Relaxed surfaces of NbNi3 (I4/mmm)

Miller indices refer to the conventional cell with roughly a = 3.6 Å, c = 7.4 Å. A slab's termination, or an adsorbate's site, needn't be the most stable one. Unless it was free, the lattice is the bulk crystal's, which may come from another functional.

A (112) slab (4 Nb and 12 Ni atoms), relaxed in RPBE:
16
Lattice="4.5798 0 0 0 5.1869 0 0 0 21.1927" pbc="T T F"
Ni 2.312 1.345 7.44
Ni 0.017 2.593 7.375
Ni 2.312 3.842 7.44
Nb 0.001 0 7.478
Ni 3.111 0 9.504
Ni 0.817 1.285 9.549
Nb 3.141 2.593 9.464
Ni 0.817 3.902 9.549
Ni 3.936 1.308 11.644
Ni 3.936 3.878 11.644
Nb 1.613 0 11.729
Ni 1.642 2.593 11.688
Nb 0.173 2.593 13.715
Ni 0.157 0 13.818
Ni 2.442 1.248 13.753
Ni 2.442 3.938 13.753

A (112) slab with N added as an adsorbate (1 N, 8 Nb and 24 Ni atoms), relaxed in RPBE with the first 16 atoms held:
33
Lattice="4.5798 5.1869 0 -4.5798 5.1869 0 0 0 21.1927" pbc="T T F"
Ni 0.017 2.593 6.125
Ni 0.017 7.78 6.125
Nb 0.001 0 6.228
Ni -2.268 3.842 6.19
Ni 2.312 3.842 6.19
Nb 0.001 5.187 6.228
Ni -2.268 6.532 6.19
Ni 2.312 6.532 6.19
Nb -1.439 2.593 8.214
Nb -1.439 7.78 8.214
Ni 0.817 1.285 8.299
Ni 0.817 3.902 8.299
Ni -1.469 5.187 8.254
Ni 3.111 5.187 8.254
Ni 0.817 6.472 8.299
Ni 0.817 9.089 8.299
Ni -0.68 3.891 10.346
Ni -0.648 1.324 10.399
Ni 1.651 2.586 10.431
Ni -0.678 6.498 10.418
Ni 1.647 7.778 10.428
Ni -0.644 9.079 10.415
Nb -2.974 5.179 10.467
Nb 1.604 5.185 10.463
Ni -2.11 3.871 12.475
Ni 2.434 3.951 12.474
Ni 0.147 5.213 12.547
Ni 2.407 6.447 12.486
Nb 0.171 7.764 12.461
Nb 0.203 2.647 12.571
Ni -4.449 5.105 12.647
Ni -2.091 6.388 12.621
N 0.929 1.253 13.646

A (112) slab with N added as an adsorbate (1 N, 8 Nb and 24 Ni atoms), relaxed in RPBE with the first 16 atoms held:
33
Lattice="4.5798 5.1869 0 -4.5798 5.1869 0 0 0 21.1927" pbc="T T F"
Ni 0.017 2.593 6.125
Ni 0.017 7.78 6.125
Nb 0.001 0 6.228
Ni -2.268 3.842 6.19
Ni 2.312 3.842 6.19
Nb 0.001 5.187 6.228
Ni -2.268 6.532 6.19
Ni 2.312 6.532 6.19
Nb -1.439 2.593 8.214
Nb -1.439 7.78 8.214
Ni 0.817 1.285 8.299
Ni 0.817 3.902 8.299
Ni -1.469 5.187 8.254
Ni 3.111 5.187 8.254
Ni 0.817 6.472 8.299
Ni 0.817 9.089 8.299
Ni -0.662 1.316 10.382
Ni 1.664 2.598 10.425
Ni -0.664 3.862 10.398
Ni -0.637 6.492 10.402
Ni 1.654 7.799 10.447
Ni -0.645 9.06 10.378
Nb -2.963 5.202 10.477
Nb 1.613 5.189 10.46
Ni 2.495 3.904 12.47
Ni -4.442 5.15 12.541
Ni 2.432 6.417 12.453
Ni -2.151 6.46 12.509
Nb 0.159 7.781 12.464
Nb 0.187 2.515 12.566
Ni -2.204 3.92 12.607
Ni 0.187 5.264 12.671
N -0.64 3.903 13.583
